Relaxed structures: P63/mmc V2GaC(0001) on Im-3m Cr(100)

6 cells of V2GaC(0001) on 5 of Cr(100), with [11-20] along [010]; the film is strained by +1.3% and −2.5% in the plane and +0.5% along its normal. The learned potential PET-MAD placed the film on the substrate, for up to three pairs of terminations. DFT then relaxed up to 6 Å on each side of the interface, with the rest of the substrate held and the rest of the film rigid, and the same atoms of each slab alone.

The interface (12 C, 40 Cr, 12 Ga and 24 V atoms), relaxed in r2SCAN+rVV10:
88
Lattice="2.9508 0 0 0 14.7539 0 0 0 38.4" pbc="T T F"
Cr 1.475 1.475 7.643
Cr 1.475 4.426 7.643
Cr 1.475 7.377 7.643
Cr 1.475 10.328 7.643
Cr 1.475 13.278 7.643
Cr 0 0 9.118
Cr 0 2.951 9.118
Cr 0 5.902 9.118
Cr 0 8.852 9.118
Cr 0 11.803 9.118
Cr 1.475 1.475 10.593
Cr 1.475 4.426 10.593
Cr 1.475 7.377 10.593
Cr 1.475 10.328 10.593
Cr 1.475 13.278 10.593
Cr 0 0 12.069
Cr 0 2.951 12.069
Cr 0 5.902 12.069
Cr 0 8.852 12.069
Cr 0 11.803 12.069
Cr 1.476 1.473 13.539
Cr 1.472 4.426 13.532
Cr 1.478 7.38 13.547
Cr 1.476 10.33 13.565
Cr 1.472 13.276 13.56
Cr 2.949 0.008 15.016
Cr 2.947 2.952 14.986
Cr 2.949 5.892 14.995
Cr 0.01 8.844 15.034
Cr 2.943 11.808 15.049
Cr 1.463 1.508 16.496
Cr 1.476 4.412 16.48
Cr 1.476 7.33 16.515
Cr 1.485 10.307 16.566
Cr 1.474 13.322 16.554
Cr 0.036 0.107 17.92
Cr 0.018 2.982 17.872
Cr 2.866 5.832 17.883
Cr 0.144 8.759 17.961
Cr 2.83 11.83 17.976
V 0.77 1.721 19.925
V 2.131 4.269 19.906
V 0.763 6.789 19.99
V 2.125 13.967 20.05
V 2.138 9.233 20.143
V 0.732 11.579 20.214
C 2.211 2.584 21.042
C 0.686 0.101 21.129
C 0.685 5.072 21.053
C 2.211 7.534 21.155
C 0.682 9.966 21.304
C 2.192 12.407 21.288
V 2.184 0.953 22.216
V 0.711 3.399 22.167
V 2.181 5.843 22.21
V 0.715 8.287 22.312
V 0.705 13.263 22.341
V 2.169 10.774 22.401
Ga 0.706 1.76 24.334
Ga 2.186 4.184 24.326
Ga 0.705 6.611 24.359
Ga 2.188 9.077 24.405
Ga 0.699 11.593 24.423
Ga 2.182 14.079 24.384
V 2.182 0.938 26.465
V 0.706 3.397 26.465
V 2.182 5.856 26.465
V 0.706 8.315 26.465
V 2.182 10.774 26.465
V 0.706 13.233 26.465
C 0.707 0.126 27.576
C 2.182 2.585 27.576
C 0.707 5.044 27.576
C 2.182 7.503 27.576
C 0.707 9.962 27.576
C 2.182 12.421 27.576
V 0.709 1.773 28.683
V 2.184 4.232 28.683
V 0.709 6.691 28.683
V 2.184 9.15 28.683
V 0.709 11.609 28.683
V 2.184 14.068 28.683
Ga 2.187 0.955 30.775
Ga 0.711 3.414 30.775
Ga 2.187 5.873 30.775
Ga 0.711 8.332 30.775
Ga 2.187 10.791 30.775
Ga 0.711 13.25 30.775

The strained slab of P63/mmc V2GaC(0001) alone (12 C, 12 Ga and 24 V atoms), relaxed in r2SCAN+rVV10:
48
Lattice="2.9508 0 0 0 14.7539 0 0 0 24" pbc="T T F"
V 0.697 1.767 6.672
V 2.172 4.226 6.672
V 0.697 6.685 6.672
V 2.172 9.144 6.672
V 0.697 11.603 6.672
V 2.172 14.062 6.672
C 0.697 0.112 7.702
C 2.172 2.571 7.702
C 0.697 5.029 7.702
C 2.172 7.488 7.702
C 0.697 9.947 7.702
C 2.172 12.406 7.702
V 2.172 0.922 8.836
V 0.697 3.381 8.836
V 2.172 5.84 8.836
V 0.697 8.299 8.836
V 2.172 10.758 8.836
V 0.697 13.217 8.836
Ga 0.697 1.723 10.944
Ga 2.172 4.182 10.944
Ga 0.697 6.641 10.944
Ga 2.172 9.1 10.944
Ga 0.697 11.559 10.944
Ga 2.172 14.018 10.944
V 2.172 0.927 13.029
V 0.697 3.386 13.029
V 2.172 5.845 13.029
V 0.697 8.304 13.029
V 2.172 10.763 13.029
V 0.697 13.222 13.029
C 0.697 0.115 14.14
C 2.173 2.574 14.14
C 0.697 5.033 14.14
C 2.173 7.492 14.14
C 0.697 9.951 14.14
C 2.173 12.41 14.14
V 0.699 1.762 15.247
V 2.175 4.221 15.247
V 0.699 6.679 15.247
V 2.175 9.139 15.247
V 0.699 11.598 15.247
V 2.175 14.056 15.247
Ga 2.177 0.944 17.339
Ga 0.702 3.403 17.339
Ga 2.177 5.862 17.339
Ga 0.702 8.321 17.339
Ga 2.177 10.78 17.339
Ga 0.702 13.239 17.339
